Relaxed structures from a DFT study of As on Al's site at the antiphase boundary on (110) in AlAs (F-43m)

They can include metastable forms and reference structures, such as a clean host or a free molecule. Learned potentials proposed many of the starting structures, and made any amorphous part.

A guest at one site (Al107As109), relaxed in r2SCAN:
216
Lattice="0 11.3577 0 -12.0466 0 0 0 0 36.3408" pbc="T T T"
Al -10.039 3.054 0.903
Al -6.023 3.055 0.903
Al -2.008 3.054 0.903
As -8.031 4.472 0.888
As -4.016 4.472 0.888
As 0 4.472 0.886
Al -10.039 8.733 0.903
Al -6.023 8.733 0.903
Al -2.008 8.733 0.903
As -8.031 10.151 0.888
As -4.016 10.151 0.888
As 0 10.151 0.888
Al -8.031 0.217 2.884
Al -4.016 0.217 2.884
Al 0 0.217 2.885
As -10.039 1.633 2.92
As -6.023 1.634 2.921
As -2.008 1.633 2.92
Al -8.031 5.895 2.885
Al -4.015 5.895 2.885
Al 0 5.896 2.882
As -10.039 7.312 2.921
As -6.023 7.311 2.921
As -2.008 7.312 2.921
Al -10.039 3.075 4.924
Al -6.023 3.076 4.924
Al -2.008 3.075 4.924
As -8.032 4.48 4.877
As -4.015 4.48 4.877
As 0 4.479 4.87
Al -10.039 8.755 4.923
Al -6.023 8.754 4.924
Al -2.008 8.755 4.923
As -8.031 10.159 4.875
As -4.016 10.159 4.875
As 0 10.159 4.875
As -10.039 1.539 6.884
As -6.023 1.542 6.886
As -2.008 1.539 6.884
As -10.039 7.223 6.885
As -6.023 7.22 6.885
As -2.007 7.223 6.885
Al -8.03 0.081 6.976
Al -4.017 0.081 6.976
Al 0 0.08 6.978
Al -8.033 5.763 6.977
Al -4.014 5.763 6.977
Al 0 5.762 6.969
Al 0 4.17 8.942
As -10.04 2.712 9.047
As -6.023 2.72 9.046
As -2.007 2.712 9.047
Al -8.034 4.173 8.956
Al -4.012 4.173 8.956
As -10.038 8.392 9.05
As -2.009 8.392 9.05
Al -8.029 9.851 8.957
Al -4.018 9.851 8.957
Al 0 9.852 8.96
As -6.023 8.388 9.05
Al -10.038 1.18 11.011
Al -6.023 1.19 11.008
Al -2.009 1.18 11.011
As 0 5.451 11.04
Al -6.023 6.847 11.008
Al -10.039 6.856 11.01
Al -2.008 6.856 11.01
As -8.034 5.448 11.062
As -4.013 5.448 11.062
As -8.026 11.139 11.054
As -4.021 11.139 11.054
As 0 11.134 11.061
As -10.038 2.618 13.02
As -6.023 2.621 13.022
As -2.009 2.618 13.02
Al 0 4.032 13.026
As -10.029 8.313 13.004
As -6.023 8.285 13.01
As -2.018 8.313 13.004
Al -8.017 9.716 13.039
Al -4.03 9.716 13.039
Al -8.031 4.037 13.057
Al -4.016 4.037 13.057
Al 0 9.716 13.051
As 0 5.548 14.939
Al -10.027 1.174 15.021
Al -6.023 1.2 15.041
Al -2.02 1.174 15.021
Al -10.019 6.906 15.028
Al -6.023 6.878 15.039
Al -2.028 6.906 15.028
As -8.018 11.122 15.045
As -4.028 11.122 15.045
As -8.033 5.461 15.056
As -4.014 5.461 15.056
As 0 11.133 15.054
As -9.925 2.527 17.06
As -2.122 2.527 17.06
As -6.023 2.618 17.06
Al -8.015 4.046 17.06
Al -4.032 4.046 17.06
As 0 4.041 17.06
As -10.037 8.301 17.06
As -6.023 8.293 17.06
As -2.01 8.301 17.06
Al -8.027 9.719 17.06
Al -4.02 9.719 17.06
Al 0 9.718 17.06
Al -10.027 1.173 19.099
Al -6.023 1.2 19.079
Al -2.02 1.173 19.099
As -8.032 5.461 19.064
As -4.014 5.461 19.063
Al -10.019 6.905 19.091
Al -6.023 6.878 19.08
Al -2.028 6.905 19.091
As -8.018 11.122 19.074
As -4.029 11.122 19.074
As 0 11.133 19.065
As 0 5.547 19.18
As -10.038 2.617 21.1
As -6.023 2.621 21.098
As -2.009 2.617 21.1
Al -8.031 4.037 21.063
Al -4.016 4.037 21.063
Al 0 4.031 21.093
As -10.029 8.313 21.115
As -6.023 8.285 21.11
As -2.018 8.313 21.115
Al -8.017 9.715 21.081
Al -4.03 9.715 21.081
Al 0 9.715 21.068
Al -10.038 1.179 23.109
Al -6.023 1.189 23.111
Al -2.009 1.179 23.109
As -8.034 5.448 23.058
As -4.013 5.448 23.058
As 0 5.451 23.079
Al -6.023 6.847 23.112
Al -10.039 6.856 23.109
Al -2.008 6.856 23.109
As -8.026 11.138 23.065
As -4.021 11.138 23.065
As 0 11.134 23.058
As -10.04 2.711 25.073
As -6.023 2.719 25.074
As -2.007 2.711 25.073
As -10.038 8.392 25.07
As -6.023 8.388 25.069
As -2.009 8.392 25.07
Al -8.034 4.173 25.163
Al -4.013 4.173 25.163
Al 0 4.17 25.177
Al -8.029 9.851 25.163
Al -4.018 9.851 25.163
Al 0 9.851 25.16
Al -8.03 0.081 27.143
Al -4.017 0.081 27.143
Al 0 0.08 27.142
Al -8.033 5.762 27.142
Al -4.014 5.762 27.142
As -10.039 1.539 27.235
As -6.023 1.542 27.234
As -2.008 1.539 27.235
Al 0 5.762 27.15
As -10.039 7.222 27.234
As -6.023 7.22 27.234
As -2.008 7.222 27.234
Al -10.039 3.075 29.196
Al -6.023 3.076 29.195
Al -2.008 3.075 29.196
As -8.032 4.48 29.243
As -4.015 4.48 29.243
As 0 4.479 29.249
Al -10.039 8.755 29.196
Al -6.023 8.754 29.196
Al -2.008 8.755 29.196
As -8.031 10.159 29.245
As -4.016 10.159 29.245
As 0 10.159 29.244
Al -8.031 0.217 31.235
Al -4.016 0.217 31.235
Al 0 0.217 31.235
As -10.039 1.633 31.199
As -6.023 1.634 31.199
As -2.008 1.633 31.199
Al -8.031 5.895 31.234
Al -4.015 5.895 31.234
Al 0 5.896 31.237
As -10.039 7.312 31.199
As -6.023 7.311 31.199
As -2.008 7.312 31.199
Al -10.039 3.054 33.217
Al -6.023 3.055 33.216
Al -2.008 3.054 33.217
As -8.031 4.472 33.232
As -4.016 4.472 33.232
As 0 4.472 33.233
Al -10.039 8.733 33.216
Al -6.023 8.733 33.216
Al -2.008 8.733 33.216
As -8.031 10.151 33.232
As -4.016 10.151 33.232
As 0 10.151 33.231
Al -8.031 0.214 35.23
Al -4.016 0.214 35.23
Al 0 0.214 35.23
As -10.039 1.634 35.23
As -6.023 1.635 35.23
As -2.008 1.634 35.23
Al -8.031 5.893 35.23
Al -4.016 5.893 35.23
Al 0 5.894 35.23
As -10.039 7.314 35.23
As -6.023 7.313 35.23
As -2.008 7.314 35.23
